Relaxed structures: Pm-3m LaZn(110) on I-42d CuAlTe2(110)

8 cells of LaZn(110) on 3 of CuAlTe2(110), with [001] along [1-11]; the film is strained by −1.4% and −2.0% in the plane and +1.9% along its normal. The learned potential PET-MAD placed the film on the substrate, for up to three pairs of terminations. DFT then relaxed up to 6 Å on each side of the interface, with the rest of the substrate held and the rest of the film rigid, and the same atoms of each slab alone.

The interface (27 Al, 27 Cu, 40 La, 54 Te and 40 Zn atoms), relaxed in r2SCAN+rVV10:
188
Lattice="7.3394 0 0 0.1212 20.8014 0 0 0 44.8" pbc="T T F"
Te 7.248 2.566 7.286
Te 4.842 9.5 7.286
Te 2.436 16.433 7.286
Te 2.344 6.087 7.628
Te 7.277 13.021 7.628
Te 4.871 19.955 7.628
Cu 6.935 0.307 8.327
Cu 4.529 7.241 8.327
Cu 2.123 14.175 8.327
Al 1.873 3.648 8.419
Al 6.806 10.582 8.419
Al 4.4 17.515 8.419
Cu 6.497 3.397 9.579
Cu 4.091 10.33 9.579
Cu 1.685 17.264 9.579
Al 3.651 0.074 9.791
Te 3.84 2.682 9.817
Te 6.152 5.999 9.8
Al 1.245 7.007 9.791
Te 1.434 9.616 9.817
Te 3.746 12.933 9.8
Al 6.178 13.941 9.791
Te 6.367 16.549 9.817
Te 1.34 19.867 9.8
Te 0.058 2.599 11.879
Cu 2.492 3.472 11.861
Al 4.923 6.899 11.922
Te 4.991 9.533 11.879
Cu 0.086 10.406 11.861
Al 2.517 13.833 11.922
Te 2.585 16.466 11.879
Cu 5.019 17.339 11.861
Al 7.45 20.767 11.922
Te 2.444 6.05 11.95
Te 7.377 12.984 11.95
Te 4.971 19.918 11.95
Cu 3.67 0 14.038
Te 3.663 2.569 14.001
Al 6.136 3.467 14.038
Cu 1.264 6.934 14.038
Te 1.257 9.503 14.001
Al 3.73 10.401 14.038
Cu 6.197 13.868 14.038
Te 6.19 16.437 14.001
Al 1.324 17.334 14.038
Te 6.173 6.098 14.076
Te 3.767 13.032 14.076
Te 1.361 19.966 14.076
Te 2.504 6.098 16.128
Te 0.098 13.032 16.128
Te 5.031 19.966 16.128
Cu 0 0 16.166
Te 7.333 2.569 16.204
Al 2.467 3.467 16.166
Cu 4.933 6.934 16.166
Te 4.926 9.503 16.204
Al 0.061 10.401 16.166
Cu 2.527 13.868 16.166
Te 2.52 16.437 16.204
Al 4.994 17.334 16.166
Al 3.67 0 18.293
Te 3.707 2.631 18.331
Cu 6.136 3.467 18.293
Te 6.13 6.036 18.255
Al 1.264 6.934 18.293
Te 1.301 9.565 18.331
Cu 3.73 10.401 18.293
Te 3.724 12.97 18.255
Al 6.197 13.868 18.293
Te 6.234 16.499 18.331
Cu 1.324 17.334 18.293
Te 1.317 19.904 18.255
Te 0.035 2.595 20.312
Te 5.023 9.557 20.298
Te 2.652 16.458 20.298
Cu 2.457 3.42 20.449
Te 2.478 6.001 20.412
Al 4.951 6.945 20.43
Cu 0.086 10.459 20.428
Al 2.495 13.835 20.424
Te 7.333 13.019 20.481
Cu 5.063 17.336 20.486
Te 4.999 19.91 20.482
Al 0.157 20.767 20.483
Al 5.987 3.463 22.349
Cu 1.161 7.024 22.339
Al 3.738 10.265 22.45
Al 1.339 17.325 22.361
Te 1.234 9.562 22.54
Cu 3.754 -0.002 22.626
Te 3.55 2.568 22.647
Te 6.148 6.063 22.631
Te 3.718 12.943 22.617
Cu 6.053 14.028 22.578
Te 6.204 16.568 22.696
Te 1.417 19.949 22.683
Te 0.047 2.512 24.306
Te 2.687 6.429 24.313
Te 0.207 12.997 24.383
Te 5.244 9.434 24.451
Te 2.72 16.636 24.471
Te 5.227 19.832 24.625
Al 2.443 3.879 24.902
Cu 2.689 14.024 24.958
Al 0.643 10.407 25.112
Al 5.049 15.164 25.082
Cu 0.403 20.781 25.148
Cu 4.705 5.058 25.339
La 0.047 7.021 25.832
La 0.129 17.728 25.903
La 4.563 1.817 26.045
La 4.652 12.082 26.16
La 4.135 7.728 26.98
La 4.119 18.125 27.043
Zn 1.88 20.338 27.164
La 0.696 2.446 27.336
Zn 3.045 4.553 27.303
Zn 2.002 10.032 27.253
Zn 3.233 14.831 27.266
Zn 5.721 4.816 27.447
La 0.756 12.924 27.364
Zn 5.866 15.364 27.399
Zn 6.578 20.448 27.392
Zn 6.751 9.808 27.457
Zn 1.767 8.258 29.084
Zn 1.845 18.632 29.131
Zn 6.578 18.605 29.241
Zn 5.566 3.039 29.345
Zn 5.594 13.46 29.27
Zn 2.971 3.003 29.415
Zn 6.5 8.168 29.375
La 4.131 0.118 29.538
La 0.626 5.332 29.486
Zn 3.006 13.394 29.457
La 0.708 15.757 29.547
La 4.231 10.534 29.577
La 4.22 16.402 29.75
La 4.13 6.054 29.806
La 0.535 0.807 29.909
La 0.59 11.277 29.931
Zn 2.383 0.302 32.314
Zn 6.053 0.302 32.314
La 0.564 2.903 32.314
La 4.233 2.903 32.314
Zn 2.414 5.503 32.314
Zn 6.083 5.503 32.314
La 0.594 8.103 32.314
La 4.264 8.103 32.314
Zn 2.444 10.703 32.314
Zn 6.114 10.703 32.314
La 0.624 13.303 32.314
La 4.294 13.303 32.314
Zn 2.474 15.903 32.314
Zn 6.144 15.903 32.314
La 0.654 18.503 32.314
La 4.324 18.503 32.314
La 0.548 0.302 34.886
La 4.217 0.302 34.886
La 0.578 5.503 34.886
La 4.248 5.503 34.886
La 0.608 10.703 34.886
La 4.278 10.703 34.886
La 0.639 15.903 34.886
La 4.308 15.903 34.886
Zn 2.405 2.909 35.135
Zn 6.074 2.909 35.135
Zn 2.435 8.109 35.135
Zn 6.105 8.109 35.135
Zn 2.465 13.309 35.135
Zn 6.135 13.309 35.135
Zn 2.496 18.51 35.135
Zn 6.165 18.51 35.135
Zn 2.388 0.286 37.455
Zn 6.058 0.286 37.455
Zn 2.418 5.486 37.455
Zn 6.088 5.486 37.455
Zn 2.448 10.686 37.455
Zn 6.118 10.686 37.455
Zn 2.479 15.887 37.455
Zn 6.149 15.887 37.455
La 0.564 2.886 37.674
La 4.234 2.886 37.674
La 0.595 8.087 37.674
La 4.264 8.087 37.674
La 0.625 13.287 37.674
La 4.295 13.287 37.674
La 0.655 18.487 37.674
La 4.325 18.487 37.674

The strained slab of Pm-3m LaZn(110) alone (40 La and 40 Zn atoms), relaxed in r2SCAN+rVV10:
80
Lattice="7.3394 0 0 0.1212 20.8014 0 0 0 24" pbc="T T F"
La 4.223 2.456 6.569
La 0.584 7.656 6.569
La 4.284 12.857 6.569
La 0.644 18.058 6.569
Zn 1.978 0.028 6.889
Zn 6.442 0.037 6.902
La 0.563 2.867 6.885
Zn 2.803 5.237 6.901
Zn 5.677 5.228 6.888
La 4.263 8.068 6.885
Zn 2.038 10.428 6.888
Zn 6.503 10.437 6.901
La 0.623 13.268 6.886
Zn 2.863 15.638 6.901
Zn 5.738 15.629 6.888
La 4.323 18.468 6.886
Zn 2.827 3.046 9.213
Zn 5.636 3.032 9.205
Zn 1.997 8.232 9.205
Zn 6.526 8.246 9.213
Zn 2.887 13.446 9.214
Zn 5.697 13.432 9.206
Zn 2.057 18.633 9.206
Zn 6.587 18.647 9.214
La 4.207 0.081 9.283
La 0.567 5.281 9.283
La 4.267 10.481 9.282
La 0.628 15.682 9.282
La 0.552 0.724 9.494
La 4.252 5.924 9.495
La 0.612 11.124 9.494
La 4.313 16.325 9.494
Zn 2.385 0.238 12.007
Zn 6.055 0.238 12.007
La 0.565 2.838 12.007
La 4.235 2.838 12.007
Zn 2.415 5.439 12.007
Zn 6.085 5.439 12.007
La 0.596 8.039 12.007
La 4.265 8.039 12.007
Zn 2.446 10.639 12.007
Zn 6.115 10.639 12.007
La 0.626 13.239 12.007
La 4.296 13.239 12.007
Zn 2.476 15.839 12.007
Zn 6.146 15.839 12.007
La 0.656 18.439 12.007
La 4.326 18.439 12.007
La 0.549 0.238 14.579
La 4.219 0.238 14.579
La 0.58 5.438 14.579
La 4.249 5.438 14.579
La 0.61 10.639 14.579
La 4.28 10.639 14.579
La 0.64 15.839 14.579
La 4.31 15.839 14.579
Zn 2.406 2.844 14.828
Zn 6.076 2.844 14.828
Zn 2.437 8.045 14.828
Zn 6.106 8.045 14.828
Zn 2.467 13.245 14.828
Zn 6.137 13.245 14.828
Zn 2.497 18.445 14.828
Zn 6.167 18.445 14.828
Zn 2.389 0.221 17.149
Zn 6.059 0.221 17.149
Zn 2.42 5.422 17.149
Zn 6.09 5.422 17.149
Zn 2.45 10.622 17.149
Zn 6.12 10.622 17.149
Zn 2.48 15.822 17.149
Zn 6.15 15.822 17.149
La 0.566 2.822 17.368
La 4.236 2.822 17.368
La 0.596 8.023 17.368
La 4.266 8.023 17.368
La 0.626 13.223 17.368
La 4.296 13.223 17.368
La 0.657 18.423 17.368
La 4.327 18.423 17.368
